Relaxed structures: Fm-3m Ni(100) on P42/nmc HfO2(100)

6 cells of Ni(100) on 2 of HfO2(100), with [001] along [010]; the film is strained by +2.8% and −1.0% in the plane and −1.0% along its normal. The learned potential PET-MAD placed the film on the substrate, for up to three pairs of terminations. DFT then relaxed up to 6 Å on each side of the interface, with the rest of the substrate held and the rest of the film rigid, and the same atoms of each slab alone.

The interface (Hf22Ni42O44), relaxed in r2SCAN+rVV10:
108
Lattice="3.5642 0 0 0 10.3046 0 0 0 44.8" pbc="T T F"
O 1.782 0.911 7.228
O 1.782 6.063 7.228
O 1.781 3.343 7.294
O 1.781 8.495 7.294
Hf 3.564 2.046 7.569
Hf 3.564 7.199 7.569
Hf 1.782 4.676 8.833
Hf 1.782 9.829 8.833
O 0.001 0.693 9.08
O 3.563 3.313 9.127
O 0.001 5.846 9.08
O 3.563 8.465 9.127
O 1.78 4.135 10.893
O 1.78 9.288 10.893
O 1.782 1.568 11.05
O 1.782 6.72 11.05
Hf 0.002 2.522 11.06
Hf 0.002 7.675 11.06
Hf 1.782 0 12.733
O 0 1.038 12.733
O 0 3.615 12.733
Hf 1.782 5.152 12.733
O 0 6.191 12.733
O 0 8.767 12.733
O 1.782 1.538 14.515
Hf 0 2.576 14.515
O 1.782 4.114 14.515
O 1.782 6.69 14.515
Hf 0 7.729 14.515
O 1.782 9.266 14.515
Hf 1.782 0 16.297
O 0 1.038 16.297
O 0 3.615 16.297
Hf 1.782 5.152 16.297
O 0 6.191 16.297
O 0 8.767 16.297
O 1.782 1.538 18.079
Hf 0 2.576 18.079
O 1.782 4.114 18.079
O 1.782 6.69 18.079
Hf 0 7.729 18.079
O 1.782 9.266 18.079
Hf 1.782 0 19.861
O 0 1.038 19.861
O 0 3.615 19.861
Hf 1.782 5.152 19.861
O 0 6.191 19.861
O 0 8.767 19.861
O 1.768 1.542 21.564
Hf 3.554 2.509 21.555
O 1.796 6.695 21.564
Hf 0.01 7.662 21.555
O 1.745 4.11 21.672
O 1.819 9.262 21.672
O 3.532 0.736 23.467
O 3.482 3.36 23.453
O 0.032 5.888 23.467
O 0.083 8.512 23.452
Hf 1.78 4.732 23.663
Hf 1.785 9.884 23.663
Hf 3.503 2.09 25.068
Hf 0.061 7.242 25.067
O 1.673 0.904 25.338
O 1.634 3.424 25.283
O 1.892 6.056 25.339
O 1.932 8.576 25.283
Ni 0.918 0.26 27.225
Ni 0.945 3.611 27.215
Ni 2.657 5.409 27.226
Ni 2.63 8.765 27.215
Ni 2.722 1.925 27.511
Ni 0.853 7.077 27.507
Ni 2.701 0.149 29.009
Ni 0.902 1.913 29.044
Ni 2.708 3.678 29.005
Ni 0.874 5.301 29.009
Ni 2.673 7.066 29.043
Ni 0.867 8.83 29.003
Ni 0.898 0.187 30.742
Ni 2.676 1.905 30.732
Ni 0.903 3.62 30.743
Ni 2.677 5.34 30.742
Ni 0.9 7.057 30.732
Ni 2.673 8.772 30.742
Ni 2.679 0.186 32.454
Ni 0.897 1.903 32.454
Ni 2.679 3.621 32.454
Ni 0.897 5.338 32.454
Ni 2.679 7.056 32.454
Ni 0.897 8.773 32.454
Ni 0.897 0.186 34.172
Ni 2.679 1.903 34.172
Ni 0.897 3.621 34.172
Ni 2.679 5.338 34.172
Ni 0.897 7.056 34.172
Ni 2.679 8.773 34.172
Ni 2.679 0.186 35.889
Ni 0.897 1.903 35.889
Ni 2.679 3.621 35.889
Ni 0.897 5.338 35.889
Ni 2.679 7.056 35.889
Ni 0.897 8.773 35.889
Ni 0.897 0.186 37.607
Ni 2.679 1.903 37.607
Ni 0.897 3.621 37.607
Ni 2.679 5.338 37.607
Ni 0.897 7.056 37.607
Ni 2.679 8.773 37.607

The strained slab of Fm-3m Ni(100) alone (Ni42), relaxed in r2SCAN+rVV10:
42
Lattice="3.5642 0 0 0 10.3046 0 0 0 24" pbc="T T F"
Ni 0.898 0.052 6.892
Ni 2.68 1.769 6.892
Ni 0.898 3.486 6.892
Ni 2.68 5.204 6.892
Ni 0.898 6.921 6.892
Ni 2.68 8.639 6.892
Ni 2.68 0.052 8.546
Ni 0.898 1.769 8.546
Ni 2.68 3.486 8.546
Ni 0.898 5.204 8.546
Ni 2.68 6.921 8.546
Ni 0.898 8.639 8.546
Ni 0.898 0.052 10.281
Ni 2.68 1.769 10.281
Ni 0.898 3.486 10.281
Ni 2.68 5.204 10.281
Ni 0.898 6.921 10.281
Ni 2.68 8.639 10.281
Ni 2.68 0.052 12
Ni 0.898 1.769 12
Ni 2.68 3.486 12
Ni 0.898 5.204 12
Ni 2.68 6.921 12
Ni 0.898 8.639 12
Ni 0.898 0.052 13.718
Ni 2.68 1.769 13.718
Ni 0.898 3.486 13.718
Ni 2.68 5.204 13.718
Ni 0.898 6.921 13.718
Ni 2.68 8.639 13.718
Ni 2.68 0.052 15.435
Ni 0.898 1.769 15.435
Ni 2.68 3.486 15.435
Ni 0.898 5.204 15.435
Ni 2.68 6.921 15.435
Ni 0.898 8.639 15.435
Ni 0.898 0.052 17.153
Ni 2.68 1.769 17.153
Ni 0.898 3.486 17.153
Ni 2.68 5.204 17.153
Ni 0.898 6.921 17.153
Ni 2.68 8.639 17.153
